Relaxed structures from a DFT study of the reaction InCl(g) → InCl* (adsorption of a growth species) on clean GaP(110)

They can include metastable forms, forms that only their symmetry keeps from distorting, and reference structures, such as a clean host or a free molecule. Many lattices were held, and may come from another functional. Learned potentials proposed many of the starting structures, and made any amorphous part.

A slab (1 Cl, 30 Ga, 12 H, 1 In and 30 P atoms), relaxed in r2SCAN+rVV10 with the first 24 atoms held:
74
Lattice="11.5332 0 0 0 10.8736 0 0 0 25" pbc="T T F"
H 1.922 3.625 6
H 5.767 3.625 6
H 9.611 3.625 6
H 1.922 9.062 6
H 5.767 9.062 6
H 9.611 9.062 6
H 0 0.534 6.114
H 3.844 0.534 6.114
H 7.689 0.534 6.114
H 0 5.97 6.114
H 3.844 5.97 6.114
H 7.689 5.97 6.114
P 0 1.359 7.282
P 3.844 1.359 7.282
P 7.689 1.359 7.282
Ga 1.922 2.718 7.282
Ga 5.767 2.718 7.282
Ga 9.611 2.718 7.282
P 0 6.796 7.282
P 3.844 6.796 7.282
P 7.689 6.796 7.282
Ga 1.922 8.155 7.282
Ga 5.767 8.155 7.282
Ga 9.611 8.155 7.282
P 1.919 4.01 9.222
P 5.766 4.006 9.21
P 9.614 4.01 9.222
Ga 0 5.374 9.181
Ga 3.846 5.366 9.17
Ga 7.687 5.367 9.17
P 1.918 9.449 9.219
P 9.614 9.449 9.219
P 5.767 9.459 9.209
Ga -0.001 10.812 9.18
Ga 3.838 10.81 9.18
Ga 7.695 10.81 9.18
P 0 1.254 11.142
P 3.834 1.267 11.126
P 7.699 1.268 11.126
Ga 1.917 2.637 11.118
Ga 5.766 2.616 11.091
Ga 9.617 2.637 11.119
P 0 6.719 11.131
P 3.845 6.729 11.102
P 7.688 6.729 11.102
Ga 1.921 8.09 11.123
Ga 5.767 8.1 11.105
Ga 9.611 8.09 11.123
P 1.926 4.016 13.046
P 5.766 3.966 12.979
P 9.605 4.017 13.047
Ga 3.877 5.345 13.022
Ga 7.655 5.345 13.023
P 5.767 9.521 13.014
Ga -0.001 5.364 13.094
P 1.948 9.445 13.074
P 9.584 9.446 13.073
Ga -0.001 10.793 13.14
Ga 3.846 0.013 13.165
Ga 7.687 0.014 13.162
Ga 5.768 7.791 14.504
Ga 1.931 2.266 14.585
Ga 9.599 2.267 14.585
Ga 1.891 7.686 14.588
Ga 9.64 7.686 14.587
Ga 5.766 2.576 14.89
P 3.9 6.569 15.084
P 7.633 6.567 15.087
P 11.531 1.138 15.165
P 3.866 1.195 15.197
P 7.665 1.195 15.196
P 11.532 6.512 15.194
In 5.752 4.757 16.495
Cl 5.736 5.917 18.547
